Relaxed surfaces of PdPt4S5 (P42/mmc)

Miller indices refer to the conventional cell with roughly a = 3.5 Å, c = 30.6 Å. A slab's termination, or an adsorbate's site, needn't be the most stable one. Unless it was free, the lattice is the bulk crystal's, which may come from another functional.

A (001) slab (4 Pd, 16 Pt and 20 S atoms), relaxed in r2SCAN:
40
Lattice="3.4953 0 0 0 6.9906 0 0 0 44.901" pbc="T T F"
S 0.015 3.912 8.638
S 0.015 6.56 8.638
Pd 3.001 1.741 8.998
Pt 1.749 3.829 10.208
Pt 1.749 6.643 10.208
S 0.004 3.55 11.742
S 0.004 6.922 11.742
Pt 0.018 1.741 13.23
Pt 0.015 5.236 13.314
S 0.023 0.028 14.799
S 0.023 3.453 14.799
Pt 1.77 0.04 16.327
Pt 1.77 3.441 16.327
S 0.024 0.001 17.855
S 0.024 3.481 17.855
Pt 0.025 1.741 19.388
Pt 0.024 5.236 19.377
S 0.025 3.493 20.905
S 0.025 6.979 20.905
Pd 1.773 3.488 22.455
Pd 1.773 6.984 22.455
S 0.025 3.484 24.004
S 0.025 6.988 24.004
Pt 0.026 1.741 25.532
Pt 0.026 5.236 25.522
S 0.025 3.496 27.054
S 0.025 6.976 27.054
Pt 1.772 3.535 28.582
Pt 1.772 6.936 28.582
S 0.025 3.523 30.11
S 0.025 6.949 30.11
Pt 0.017 1.741 31.595
Pt 0.021 5.236 31.679
S 0.007 0.055 33.167
S 0.007 3.427 33.167
Pt 1.752 0.334 34.701
Pt 1.752 3.148 34.701
Pd 3.005 5.236 35.909
S 0.019 0.416 36.271
S 0.019 3.065 36.271

A (001) slab (4 Pd, 16 Pt and 20 S atoms), relaxed in r2SCAN with the first 28 atoms held:
40
Lattice="3.4953 0 0 0 6.9906 0 0 0 43.3514" pbc="T T F"
S 0 0 11.739
S 0 3.495 11.739
Pt 0 1.748 13.267
Pt 0 5.243 13.267
S 0 0 14.795
S 0 3.495 14.795
Pt 1.748 0 16.324
Pt 1.748 3.495 16.324
S 0 0 17.851
S 0 3.495 17.851
Pt 0 1.748 19.378
Pt 0 5.243 19.378
S 0 0 20.901
S 0 3.495 20.901
Pd 1.748 0 22.45
Pd 1.748 3.495 22.45
S 0 0 24
S 0 3.495 24
Pt 0 1.748 25.523
Pt 0 5.243 25.523
S 0 0 27.05
S 0 3.495 27.05
Pt 1.748 0 28.577
Pt 1.748 3.495 28.577
S 0 0 30.106
S 0 3.495 30.106
Pt 0 1.748 31.634
Pt 0 5.243 31.634
Pd 0 1.748 7.332
Pd 0 5.243 7.329
S 0 3.496 8.688
S 0 6.99 8.688
Pt 1.748 3.496 10.208
Pt 1.748 6.99 10.208
S 0 0.001 33.166
S 0 3.495 33.166
Pt 1.748 3.774 34.654
Pt 1.748 6.712 34.654
S 0 4.136 36.175
S 0 6.35 36.175

A (105) slab (8 Pd, 32 Pt and 40 S atoms), relaxed in r2SCAN:
80
Lattice="3.4953 0 0 0 35.2572 0 0 0 24.9232" pbc="T T F"
S 0 4.047 7.223
S 0 25.164 7.201
S 0 32.252 7.204
S 0 11.117 7.281
S 0 18.141 7.266
Pt 0 1.939 7.982
Pd 0 8.99 8.014
Pt 0 23.085 8.023
Pd 1.748 26.476 8.026
Pt 0 30.148 7.977
Pt 1.748 33.544 8.019
Pt 1.748 5.323 8.07
Pt 1.748 12.387 8.121
Pt 0 16.042 8.054
Pt 1.748 19.437 8.078
S 0 27.898 8.649
S 0 34.941 8.642
S 0 6.718 8.678
S 0 13.791 8.736
S 0 20.832 8.702
S 0 2.385 10.163
S 0 9.479 10.219
S 0 16.494 10.233
S 0 23.511 10.2
S 0 30.588 10.157
Pt 1.748 3.753 10.795
Pd 1.748 24.908 10.822
Pt 1.748 31.957 10.791
Pt 0 0.202 10.91
Pd 0 7.257 10.947
Pt 1.748 10.845 10.86
Pt 1.748 17.858 10.871
Pt 0 28.414 10.919
Pt 0 14.319 10.999
Pt 0 21.346 10.972
S 0 5.039 11.646
S 0 33.257 11.621
S 0 12.123 11.711
S 0 19.154 11.705
S 0 26.225 11.655
S 0 0.611 13.213
S 0 28.837 13.218
S 0 7.695 13.277
S 0 14.734 13.302
S 0 21.766 13.268
Pt 0 33.672 13.924
Pd 0 5.476 13.976
Pt 0 12.532 14.014
Pt 0 19.577 14.004
Pt 0 26.645 13.951
Pt 1.748 1.889 14.063
Pt 1.748 8.981 14.129
Pt 1.748 16.034 14.132
Pd 1.748 23.083 14.101
Pt 1.748 30.133 14.053
S 0 3.255 14.704
S 0 24.48 14.724
S 0 31.498 14.69
S 0 10.349 14.761
S 0 17.403 14.766
S 0 6.016 16.245
S 0 27.159 16.221
S 0 34.2 16.187
S 0 13.05 16.281
S 0 20.093 16.274
Pt 1.748 0.347 16.802
Pt 1.748 28.554 16.845
Pd 0 3.744 16.909
Pt 1.748 7.411 16.853
Pt 0 10.795 16.941
Pt 1.748 14.447 16.904
Pt 0 17.843 16.946
Pd 1.748 21.516 16.897
Pt 0 24.906 16.9
Pt 0 31.949 16.869
S 0 1.616 17.642
S 0 8.687 17.7
S 0 15.739 17.719
S 0 22.827 17.722
S 0 29.85 17.657

A (1 1 10) slab (12 Pd, 48 Pt and 60 S atoms), relaxed in r2SCAN:
120
Lattice="4.9431 0 0 0 39.351 0 0 0 23.9194" pbc="T T F"
S 0.074 2.752 7.198
S 2.378 6.694 7.202
S 0.072 10.617 7.178
S 2.403 14.584 7.203
S 0.071 18.496 7.205
S 2.398 22.428 7.198
S 0.093 26.369 7.202
S 2.399 30.293 7.178
S 0.069 34.26 7.203
S 2.4 38.172 7.205
Pt 1.086 0.743 7.485
Pt 1.384 4.675 7.479
Pt 1.054 8.604 7.499
Pd 1.413 12.545 7.452
Pt 1.076 16.481 7.498
Pt 1.386 20.418 7.485
Pt 1.088 24.35 7.479
Pt 1.417 28.28 7.499
Pd 1.059 32.221 7.452
Pt 1.396 36.156 7.498
Pt 3.643 3.293 9.005
Pt 3.773 7.229 8.996
Pd 3.672 11.166 9.003
Pt 3.771 15.112 9.015
Pt 3.642 19.037 9.013
Pt 3.772 22.969 9.005
Pt 3.642 26.905 8.996
Pd 3.743 30.841 9.003
Pt 3.644 34.788 9.015
Pt 3.773 38.713 9.013
S 2.508 1.28 9.104
S 4.905 5.213 9.1
S 2.515 9.142 9.081
S 4.927 13.109 9.104
S 2.505 17.025 9.112
S 4.906 20.956 9.104
S 2.51 24.888 9.1
S 4.9 28.818 9.081
S 2.487 32.785 9.104
S 4.909 36.701 9.112
Pt 1.299 1.675 11.039
S 2.461 3.682 10.995
Pt 1.169 5.605 11.033
S 0.006 7.609 10.991
Pd 1.302 9.55 11.035
S 2.478 11.571 11.006
Pt 1.184 13.493 11.046
S 0.009 15.49 11.005
Pt 1.296 17.418 11.044
S 2.46 19.424 11.001
Pt 1.173 21.351 11.039
S 0.011 23.358 10.995
Pt 1.303 25.28 11.033
S 2.466 27.285 10.991
Pd 1.17 29.226 11.035
S 4.937 31.247 11.006
Pt 1.287 33.168 11.046
S 2.462 35.165 11.005
Pt 1.176 37.093 11.044
S 0.011 39.1 11.001
Pt 3.647 0.201 12.875
S 4.934 2.129 12.915
Pt 3.759 4.125 12.874
S 2.465 6.047 12.913
Pd 3.641 8.068 12.885
S 4.937 10.009 12.929
Pt 3.774 12.014 12.887
S 2.482 13.936 12.925
Pt 3.644 15.943 12.881
S 4.932 17.87 12.918
Pt 3.767 19.876 12.875
S 2.481 21.804 12.915
Pt 3.656 23.801 12.874
S 0.006 25.722 12.913
Pd 3.773 27.744 12.885
S 2.477 29.685 12.929
Pt 3.64 31.689 12.887
S 4.932 33.612 12.925
Pt 3.77 35.618 12.881
S 2.483 37.545 12.918
S 2.438 0.593 14.808
S 0.016 4.509 14.815
S 2.428 8.476 14.839
S 0.038 12.406 14.82
S 2.435 16.338 14.815
S 0.034 20.269 14.808
S 2.456 24.185 14.815
S 0.043 28.152 14.839
S 2.433 32.081 14.82
S 0.037 36.014 14.815
Pt 1.172 2.506 14.905
Pd 1.272 6.453 14.917
Pt 1.171 10.389 14.923
Pt 1.3 14.325 14.915
Pt 1.17 18.256 14.907
Pt 1.299 22.182 14.905
Pd 1.2 26.128 14.917
Pt 1.301 30.065 14.923
Pt 1.171 34.001 14.915
Pt 1.301 37.932 14.907
Pt 3.867 1.138 16.422
Pt 3.889 9.014 16.421
Pt 3.559 12.943 16.441
Pt 3.857 16.876 16.434
Pt 3.547 20.813 16.422
Pt 3.526 28.689 16.421
Pt 3.855 32.619 16.441
Pt 3.557 36.551 16.434
Pd 3.53 5.073 16.467
Pd 3.884 24.749 16.467
S 2.54 3.034 16.717
S 4.871 7.001 16.741
S 2.565 10.925 16.717
S 4.869 14.866 16.722
S 2.543 18.798 16.714
S 4.874 22.71 16.717
S 2.544 26.677 16.741
S 4.85 30.6 16.717
S 2.546 34.541 16.722
S 4.872 38.473 16.714
